Relaxed structures: Pm-3m LaSn3(111) on R-3m KDyS2(0001)

2 cells of LaSn3(111) on 6 of KDyS2(0001), with [10-1] along [1-100]; the film is strained by +2.9% and +2.9% in the plane and −2.1% along its normal. The learned potential PET-MAD placed the film on the substrate, for up to three pairs of terminations. DFT then relaxed up to 6 Å on each side of the interface, with the rest of the substrate held and the rest of the film rigid, and the same atoms of each slab alone.

The interface (18 Dy, 18 K, 10 La, 36 S and 30 Sn atoms), relaxed in r2SCAN+rVV10:
112
Lattice="-6.0276 -3.48 0 6.0276 -10.44 0 0 0 50.4" pbc="T T F"
K 1.983 -10.456 7.53
K -0.026 -6.976 7.53
K -2.035 -3.496 7.53
S 0.004 -11.596 9.409
S -2.005 -8.116 9.409
S 2.001 -8.123 9.372
S -4.014 -4.636 9.409
S -0.008 -4.644 9.372
S -2.017 -1.163 9.372
Dy -0.021 -9.291 10.899
Dy 4.033 -9.274 10.853
Dy -2.03 -5.811 10.899
Dy 2.023 -5.794 10.853
Dy -4.04 -2.331 10.899
Dy 0.014 -2.314 10.853
S 2.024 -10.43 12.369
S 6.012 -10.448 12.37
S 4.002 -6.968 12.37
S 0.014 -6.95 12.369
S -1.995 -3.47 12.369
S 1.993 -3.488 12.37
K 0 -11.6 14.501
K -2.009 -8.12 14.501
K 2.009 -8.12 14.501
K -4.018 -4.64 14.501
K 0 -4.64 14.501
K -2.009 -1.16 14.501
S 0 -9.28 16.656
S 4.018 -9.28 16.656
S -2.009 -5.8 16.656
S 2.009 -5.8 16.656
S -4.018 -2.32 16.656
S 0 -2.32 16.656
Dy 2.009 -10.44 18.138
Dy 0 -6.96 18.138
Dy 4.018 -6.96 18.138
Dy -2.009 -3.48 18.138
Dy 2.009 -3.48 18.138
Dy 0 0 18.138
S 0 -11.6 19.62
S -2.009 -8.12 19.62
S 2.009 -8.12 19.62
S -4.018 -4.64 19.62
S 0 -4.64 19.62
S -2.009 -1.16 19.62
K 0 -9.28 21.775
K 4.018 -9.28 21.775
K -2.009 -5.8 21.775
K 2.009 -5.8 21.775
K -4.018 -2.32 21.775
K 0 -2.32 21.775
S 2.002 -10.454 23.923
S -1.992 -10.436 23.917
S -0.009 -6.963 23.915
S -4.01 -6.948 23.923
S -6.017 -3.479 23.929
S -2.025 -3.485 23.927
Dy -0.014 -11.616 25.437
Dy -2.025 -8.128 25.422
Dy 2.032 -8.114 25.387
Dy -4.039 -4.649 25.447
Dy 0.014 -4.624 25.398
Dy -1.993 -1.155 25.413
S 0.009 -9.275 26.873
S 4.018 -9.28 26.874
S -2.001 -5.793 26.888
S 2.01 -5.803 26.856
S -4.013 -2.323 26.91
S -0.007 -2.325 26.89
K 0.017 -6.956 28.703
K 2.02 -10.423 28.782
K -1.994 -3.482 28.844
Sn -3.046 -5.463 32.047
Sn 0.338 -3.509 32.044
La 0.033 -13.855 32.14
Sn 2.963 -11.97 32.107
Sn 0.271 -10.435 32.095
Sn 2.98 -8.873 32.089
Sn -3.044 -8.515 32.084
La 0.052 -6.916 32.375
Sn 1.098 -12.122 34.758
La -1.935 -10.443 34.815
Sn 4.028 -10.43 34.756
Sn 1.135 -8.8 34.803
Sn -2.043 -6.944 34.819
Sn -4.928 -5.257 34.764
Sn 1.117 -5.117 34.82
La -1.936 -3.477 34.79
Sn -0.955 -12.136 37.54
La 2.058 -10.396 37.54
Sn -0.955 -8.656 37.54
La -3.969 -6.916 37.54
Sn 2.059 -6.916 37.54
Sn -0.955 -5.176 37.54
Sn -3.969 -3.436 37.54
Sn -0.955 -1.696 37.54
La 0.039 -13.881 40.182
Sn 3.007 -12.058 40.247
Sn 0.143 -10.4 40.244
Sn 3.011 -8.739 40.243
Sn -3.021 -8.578 40.247
La 0.039 -6.921 40.182
Sn -3.016 -5.259 40.243
Sn 0.143 -3.44 40.244
La -1.967 -10.404 42.733
La -1.968 -3.444 42.733
Sn 1.168 -11.931 42.915
Sn 3.812 -10.407 42.907
Sn 1.172 -8.876 42.91
Sn -2.216 -6.927 42.907
Sn -4.856 -5.396 42.91
Sn 1.168 -4.971 42.915

The strained slab of Pm-3m LaSn3(111) alone (10 La and 30 Sn atoms), relaxed in r2SCAN+rVV10:
40
Lattice="-6.0276 -3.48 0 6.0276 -10.44 0 0 0 24" pbc="T T F"
Sn 0.341 -10.479 6.538
Sn 2.991 -8.95 6.537
Sn -3.036 -5.469 6.537
Sn 0.342 -3.519 6.538
Sn 2.99 -12.01 6.562
Sn -3.036 -8.529 6.562
La 0.059 -6.928 6.714
La -5.969 -3.449 6.714
Sn 1.133 -12.147 9.257
La -1.909 -10.481 9.254
Sn 4.038 -10.469 9.257
Sn 1.135 -8.792 9.252
Sn -1.988 -6.988 9.257
Sn -4.892 -5.312 9.252
Sn 1.134 -5.186 9.257
La -1.908 -3.521 9.254
Sn -0.928 -12.178 11.997
La 2.086 -10.438 11.997
Sn -0.928 -8.698 11.997
La -3.942 -6.958 11.997
Sn 2.086 -6.958 11.997
Sn -0.928 -5.218 11.997
Sn -3.942 -3.478 11.997
Sn -0.928 -1.738 11.997
La 0.067 -6.963 14.639
La -5.961 -3.483 14.639
Sn 3.034 -12.101 14.704
Sn 0.17 -10.443 14.701
Sn 3.039 -8.782 14.7
Sn -2.994 -8.621 14.704
Sn -2.989 -5.302 14.7
Sn 0.17 -3.483 14.701
La -1.94 -10.447 17.19
La -1.94 -3.486 17.19
Sn 1.195 -11.974 17.372
Sn 3.839 -10.449 17.364
Sn 1.199 -8.918 17.367
Sn -2.188 -6.969 17.364
Sn -4.828 -5.439 17.367
Sn 1.195 -5.014 17.372
